Relaxed surfaces of NiSSe (Pmn21)

Miller indices refer to the conventional cell with roughly a = 3.6 Å, b = 4.8 Å, c = 5.8 Å. A slab's termination, or an adsorbate's site, needn't be the most stable one. Unless it was free, the lattice is the bulk crystal's, which may come from another functional.

A (012) slab (40 Ni, 40 S and 40 Se atoms), relaxed in r2SCAN+rVV10 with the first 48 atoms held:
120
Lattice="13.3144 0 0 5.465 12.2029 0 0 0 25.3803" pbc="T T F"
Ni 4.04 0.411 10.88
Ni 2.039 3.481 10.916
Ni 13.43 6.512 10.88
Ni 11.429 9.582 10.916
Se 10.285 0.142 11.973
Se 8.279 3.211 11.982
Se 6.36 6.244 11.973
Se 4.354 9.313 11.982
S 0.348 0.168 12.069
S 11.669 3.234 12.082
S 9.738 6.27 12.069
S 7.744 9.336 12.082
Ni 7.896 0.753 12.23
Ni 5.877 3.812 12.232
Ni 3.971 6.855 12.23
Ni 15.267 9.914 12.232
Se 2.226 1.39 12.273
Se 13.54 4.462 12.293
Se 11.616 7.491 12.273
Se 9.616 10.564 12.293
S 5.598 1.434 12.376
S 3.603 4.499 12.386
S 14.988 7.535 12.376
S 12.992 10.6 12.386
Ni 11.978 1.234 13.371
Ni 9.977 4.304 13.407
Ni 8.053 7.336 13.371
Ni 6.053 10.406 13.407
Se 4.908 0.966 14.464
Se 2.903 4.035 14.473
Se 14.298 7.068 14.464
Se 12.292 10.136 14.473
S 8.286 0.992 14.56
S 6.292 4.058 14.574
S 4.361 7.094 14.56
S 15.682 10.16 14.574
Ni 2.519 1.577 14.721
Ni 13.815 4.636 14.724
Ni 11.909 7.679 14.721
Ni 9.891 10.738 14.724
Se 10.164 2.214 14.765
Se 8.164 5.286 14.784
Se 6.24 8.315 14.765
Se 17.554 11.387 14.784
S 13.536 2.258 14.868
S 11.541 5.322 14.878
S 9.611 8.359 14.868
S 7.616 11.424 14.878
Se 5.64 1.456 6.889
Se 3.679 4.507 6.871
Se 15.03 7.558 6.889
Se 13.069 10.609 6.871
S 9.031 1.529 7.135
S 7.064 4.554 7.133
S 5.106 7.63 7.135
S 16.454 10.655 7.133
Se 10.831 2.705 7.297
Se 8.888 5.69 7.276
Se 6.906 8.807 7.297
Se 18.277 11.792 7.276
S 14.577 2.945 7.399
S 12.622 5.998 7.394
S 10.652 9.046 7.399
S 8.698 12.099 7.394
Ni 3.452 2.192 7.486
Ni 14.798 5.242 7.47
Ni 12.842 8.293 7.486
Ni 10.873 11.343 7.47
Ni 7.328 2.577 8.409
Ni 5.366 5.626 8.395
Ni 16.717 8.678 8.409
Ni 14.756 11.727 8.395
Se 13.683 2.387 9.392
Se 11.745 5.434 9.403
Se 9.758 8.488 9.392
Se 7.821 11.535 9.403
S 3.739 2.411 9.695
Ni 11.242 2.966 9.687
S 15.103 5.44 9.677
Ni 9.315 5.991 9.669
S 13.128 8.513 9.695
Ni 7.317 9.067 9.687
S 11.178 11.542 9.677
Ni 18.705 12.092 9.669
Se 7.591 0.565 9.808
Se 5.614 3.637 9.811
Se 3.666 6.666 9.808
Se 15.003 9.739 9.811
S 10.958 0.607 9.875
S 8.972 3.654 9.885
S 7.033 6.709 9.875
S 5.047 9.755 9.885
Ni 6.548 2.034 15.885
Ni 4.576 5.085 15.893
Ni 15.937 8.135 15.885
Ni 13.966 11.187 15.893
Ni 14.076 2.639 16.868
Ni 12.101 5.679 16.906
Ni 10.151 8.741 16.868
Ni 8.176 11.781 16.906
S 2.816 1.795 17.082
S 14.163 4.85 17.076
S 12.206 7.897 17.082
S 10.238 10.951 17.076
Ni 10.124 2.234 17.16
Ni 8.161 5.282 17.179
Ni 6.2 8.335 17.16
Ni 17.55 11.383 17.179
Se 4.725 3.011 17.346
Se 2.761 6.068 17.336
Se 14.115 9.112 17.346
Se 12.151 12.169 17.336
S 7.99 3.008 17.382
S 6.014 6.05 17.405
S 17.38 9.109 17.382
S 15.403 12.151 17.405
Se 12.319 1.491 17.738
Se 8.395 7.593 17.738
Se 10.338 4.515 17.787
Se 6.414 10.616 17.787

A (110) slab (8 Ni, 8 S and 8 Se atoms), relaxed in r2SCAN+rVV10:
24
Lattice="5.8399 0 0 0 5.9826 0 0 0 23.7846" pbc="T T F"
Se 3.55 5.914 6.939
S 5.103 2.88 7.037
Ni 3 3.639 7.683
Ni 5.714 0.795 7.757
S 2.203 1.373 8.04
Se 0.658 4.387 7.969
S 5.129 0.716 9.94
Se 3.575 3.713 9.96
Ni 2.88 1.363 10.377
Ni 0.012 4.508 10.445
Se 0.644 2.174 10.982
S 2.222 5.161 11.006
Se 3.564 1.581 12.803
S 5.142 4.576 12.778
Ni 2.932 5.229 13.34
Ni 5.8 2.391 13.407
Se 0.655 0.042 13.825
S 2.209 3.038 13.845
S 5.123 2.382 15.745
Se 3.578 5.35 15.815
Ni 2.794 2.959 16.028
Ni 0.08 0.115 16.101
S 2.183 0.874 16.748
Se 0.63 3.823 16.846

A (012) slab (40 Ni, 40 S and 40 Se atoms, net moment 0.1 μB), relaxed in r2SCAN+rVV10 with the first 32 atoms held:
120
Lattice="13.3144 0 0 5.465 12.2029 0 0 0 26.4735" pbc="T T F"
S 5.598 1.434 10.978
S 3.603 4.499 10.988
S 14.988 7.535 10.978
S 12.992 10.6 10.988
Ni 11.978 1.234 11.973
Ni 9.977 4.304 12.009
Ni 8.053 7.336 11.973
Ni 6.053 10.406 12.009
Se 4.908 0.966 13.066
Se 2.903 4.035 13.075
Se 14.298 7.068 13.066
Se 12.292 10.136 13.075
S 8.286 0.992 13.162
S 6.292 4.058 13.176
S 4.361 7.094 13.162
S 15.682 10.16 13.176
Ni 2.519 1.577 13.323
Ni 13.815 4.636 13.326
Ni 11.909 7.679 13.323
Ni 9.891 10.738 13.326
Se 10.164 2.214 13.367
Se 8.164 5.286 13.386
Se 6.24 8.315 13.367
Se 17.554 11.387 13.386
S 13.536 2.258 13.469
S 11.541 5.322 13.48
S 9.611 8.359 13.469
S 7.616 11.424 13.48
Ni 6.602 2.058 14.464
Ni 4.601 5.128 14.501
Ni 15.991 8.16 14.464
Ni 13.99 11.23 14.501
Se 11.66 5.41 7.947
Se 7.878 11.517 7.945
S 11.399 0.873 7.955
Se 13.726 2.419 7.962
Se 9.739 8.404 7.979
S 5.494 10.024 7.959
S 15.055 5.449 8.214
S 13.109 8.496 8.174
S 11.161 11.512 8.21
S 3.69 2.38 8.26
Se 15.015 9.697 8.304
Ni 0.16 0.057 8.399
Se 7.474 0.609 8.366
Se 5.499 3.544 8.39
Se 3.67 6.514 8.362
Ni 11.48 3.074 8.498
S 9.256 3.789 8.471
S 7.279 6.863 8.46
Ni 17.169 8.818 8.542
Ni 7.55 9.185 8.491
Ni 15.117 12.017 8.511
Ni 9.46 6.099 8.552
Ni 3.987 0.382 9.517
Ni 2.008 3.465 9.529
Ni 13.36 6.513 9.472
Ni 11.417 9.546 9.497
Se 8.354 3.23 10.477
Se 6.409 6.29 10.482
Se 10.219 0.07 10.653
S 0.324 0.16 10.674
S 11.698 3.223 10.737
Se 4.288 9.283 10.674
S 7.744 9.361 10.735
Ni 7.878 0.741 10.836
Ni 5.89 3.8 10.773
S 9.755 6.285 10.76
Ni 3.975 6.832 10.82
Se 2.21 1.394 10.891
Se 13.556 4.479 10.891
Se 11.633 7.511 10.896
Ni 15.259 9.885 10.894
Se 9.64 10.568 10.894
S 2.88 1.803 15.648
Se 12.837 1.807 15.571
Se 10.862 4.85 15.585
S 14.247 4.889 15.643
Se 8.931 7.912 15.556
S 12.266 7.899 15.646
Se 6.954 10.973 15.569
S 10.275 10.966 15.636
Ni 6.529 8.524 15.734
Se 4.757 3.057 15.795
Ni 8.456 5.485 15.809
Se 14.176 9.116 15.798
S 4.296 9.207 15.849
Ni 17.836 11.581 15.819
Se 12.163 12.201 15.77
Ni 10.448 2.415 15.86
Se 2.833 6.129 15.887
S 6.216 6.203 15.882
S 8.081 3.044 16.084
S 15.494 12.189 16.084
Ni 14.541 2.88 16.96
Ni 12.558 5.965 16.963
Ni 10.605 9.025 16.995
Ni 8.673 12.03 17.007
Ni 6.812 6.544 17.915
Ni 4.843 9.633 17.857
Ni 6.894 0.118 18.064
Se 7.229 2.514 18.145
S 10.949 2.73 18.074
Ni 4.871 3.125 18.124
S 8.869 5.774 18.113
Ni 14.26 9.234 18.128
S 18.3 11.815 18.111
S 6.863 8.75 18.166
Se 14.67 11.634 18.156
Se 12.746 3.9 18.345
Ni 2.842 6.135 18.259
Se 1.38 0.786 18.41
Se 10.709 6.973 18.425
S 12.17 10.08 18.429
S 4.774 0.844 18.459
S 2.713 3.845 18.454
S 14.004 6.957 18.473
Se 8.758 9.96 18.472
Se 5.041 5.384 18.815
Se 16.417 8.456 18.769

A (001) slab (16 Ni, 16 S and 16 Se atoms), relaxed in r2SCAN+rVV10 with the first 24 atoms held:
48
Lattice="5.9826 0 0 -2.7518 11.586 0 0 0 24.0888" pbc="T T F"
S 5.11 1.625 9.912
S 2.963 4.511 9.91
S 0.743 7.418 9.912
S -1.405 10.304 9.91
Ni 2.891 2.225 10.602
Ni 0.76 5.115 10.583
Ni -1.476 8.018 10.602
Ni 2.375 10.907 10.583
Se 0.553 2.725 11.259
Se 4.397 5.607 11.253
Se 2.168 8.517 11.259
Se 0.03 11.4 11.253
S 3.544 2.73 12.83
S 1.396 5.616 12.832
S -0.824 8.523 12.83
S 3.011 11.409 12.832
Ni -0.236 2.127 13.503
Ni 3.615 5.016 13.522
Ni 1.379 7.92 13.503
Ni -0.752 10.809 13.522
Se 2.109 1.635 14.173
Se -0.029 4.517 14.179
Se 3.724 7.427 14.173
Se 1.586 10.31 14.179
S 3.698 2.814 7
S 1.519 5.7 7.028
S -0.669 8.607 7
S 3.134 11.493 7.028
Ni -0.214 2.105 7.791
Ni 3.603 4.99 7.788
Ni 1.402 7.898 7.791
Ni -0.765 10.783 7.788
Se 2.184 1.655 8.183
Se 0.017 4.552 8.235
Se 3.799 7.448 8.183
Se 1.633 10.345 8.235
S 3.016 4.553 15.846
S -1.351 10.346 15.846
S 5.185 1.661 15.884
S 0.818 7.454 15.884
Ni 2.924 2.216 16.295
Ni 0.755 5.101 16.308
Ni -1.443 8.009 16.295
Ni 2.37 10.894 16.308
Se 4.495 5.694 17.141
Se 0.128 11.487 17.141
Se 0.691 2.797 17.172
Se 2.307 8.59 17.172

A (011) slab (24 Ni, 24 S and 24 Se atoms), relaxed in r2SCAN+rVV10 with the first 24 atoms held:
72
Lattice="8.3604 0 0 2.1101 13.0942 0 0 0 24.2418" pbc="T T F"
Se 4.462 2.227 10.688
Se 2.927 5.471 10.713
Se 9.697 8.774 10.688
Se 8.162 12.018 10.713
S 6.426 3.177 11.235
S 3.301 9.724 11.235
S 4.888 6.429 11.253
S 10.123 12.976 11.253
Se 1.304 2.722 12.087
Se 8.139 5.97 12.104
Se 6.54 9.269 12.087
Se 5.014 12.517 12.104
Ni 7.532 1.702 12.741
Ni 4.407 8.249 12.741
Ni 5.994 4.945 12.783
Ni 2.869 11.492 12.783
Ni 3.436 1.738 12.883
Ni 1.924 4.995 12.9
Ni 8.671 8.285 12.883
Ni 7.16 11.542 12.9
S 5.506 0.715 13.538
S 2.381 7.262 13.538
S 3.971 3.968 13.554
S 9.206 10.515 13.554
Se 1.744 0.916 7.182
Se 8.545 4.155 7.19
Se 6.979 7.463 7.182
Se 5.42 10.702 7.19
S 3.66 1.815 7.636
S 8.895 8.363 7.636
S 2.079 5.08 7.662
S 7.315 11.627 7.662
Se 6.987 1.328 8.314
Se 5.448 4.682 8.316
Se 3.861 7.875 8.314
Se 2.323 11.229 8.316
Ni 4.848 0.368 9.128
Ni 3.301 3.655 9.088
Ni 1.723 6.915 9.128
Ni 8.537 10.202 9.088
Ni 7.483 3.62 9.25
Ni 4.358 10.167 9.25
Ni 0.689 0.367 9.266
Ni 5.924 6.915 9.266
S 1.178 2.626 9.853
S 7.999 5.928 9.879
S 6.413 9.173 9.853
S 4.874 12.475 9.879
Se 0.368 0.26 14.278
Se 7.182 3.514 14.31
Se 5.603 6.807 14.278
Se 4.057 10.061 14.31
S 2.371 1.224 14.881
S 0.82 4.476 14.897
S 7.606 7.771 14.881
S 6.056 11.023 14.897
Se 5.561 0.728 15.869
Se 4.006 3.997 15.888
Se 2.436 7.275 15.869
Se 9.241 10.544 15.888
Ni 1.678 2.881 16.13
Ni 8.486 6.186 16.102
Ni 6.913 9.428 16.13
Ni 5.361 12.733 16.102
Ni 6.334 3.108 16.42
Ni 4.767 6.382 16.395
Ni 3.209 9.655 16.42
Ni 10.002 12.929 16.395
S 8.259 2.02 17.136
S 6.681 5.304 17.13
S 5.133 8.567 17.136
S 3.556 11.851 17.13
